Relaxed point defects in Hf2AlN (P63/mmc)

Each is one defect in a periodic cell, named by the atoms that it adds and removes. Nearby atoms may have rearranged, and its site needn't be the most stable one. Unless it was free, the lattice is the bulk crystal's, which may come from another functional.

C in place of one N atom (Al18CHf36N17), relaxed in PBEsol:
72
Lattice="-9.5087 0 0 4.7544 -8.2348 0 0 0 14.17" pbc="T T T"
N -3.166 -5.484 0
N 0 -5.49 -0.001
N 3.166 -5.484 0
N -1.588 -2.751 0
N 1.588 -2.751 0
N -4.754 -2.745 0.001
N -6.332 0 0
N -3.177 0 0
C 0 0 0
Hf -3.163 -7.316 1.267
Hf 0 -7.317 1.267
Hf 3.163 -7.316 1.267
Hf -4.754 -4.575 1.264
Hf -1.583 -4.576 1.267
Hf 1.583 -4.576 1.267
Hf -6.339 -1.83 1.264
Hf -3.17 -1.83 1.264
Hf 0 -1.838 1.267
Al -4.754 -6.401 3.545
Al -1.579 -6.401 3.549
Al 1.579 -6.401 3.549
Al -6.339 -3.66 3.544
Al -3.17 -3.66 3.544
Al 0 -3.667 3.549
Al -7.921 -0.917 3.545
Al -4.754 -0.915 3.544
Al -1.588 -0.917 3.545
Hf -3.17 -7.32 5.82
Hf 0 -7.32 5.822
Hf 3.17 -7.32 5.82
Hf -4.754 -4.574 5.821
Hf -1.585 -4.575 5.822
Hf 1.585 -4.575 5.822
Hf -6.339 -1.83 5.821
Hf -3.17 -1.83 5.821
Hf 0 -1.83 5.82
N -3.17 -5.49 7.085
N 0 -5.49 7.085
N 3.17 -5.49 7.085
N -4.754 -2.745 7.085
N -1.584 -2.744 7.085
N 1.584 -2.744 7.085
N -6.34 0 7.085
N -3.169 0 7.085
N 0 0 7.085
Hf -1.584 -6.405 8.349
Hf 1.584 -6.405 8.349
Hf -6.34 -3.66 8.348
Hf -3.169 -3.66 8.348
Hf 0 -3.66 8.349
Hf -4.754 -0.915 8.348
Hf -4.754 -6.405 8.35
Hf -7.924 -0.915 8.35
Hf -1.585 -0.915 8.35
Al -3.166 -7.318 10.625
Al 0 -7.32 10.626
Al 3.166 -7.318 10.625
Al -4.754 -4.568 10.621
Al -1.585 -4.575 10.626
Al 1.585 -4.575 10.626
Al -6.333 -1.833 10.621
Al -3.175 -1.833 10.621
Al 0 -1.834 10.625
Hf -4.754 -6.397 12.903
Hf -1.585 -6.405 12.907
Hf 1.585 -6.405 12.907
Hf -6.337 -3.659 12.903
Hf -3.172 -3.659 12.903
Hf 0 -3.66 12.907
Hf -7.917 -0.919 12.903
Hf -4.754 -0.918 12.903
Hf -1.592 -0.919 12.903
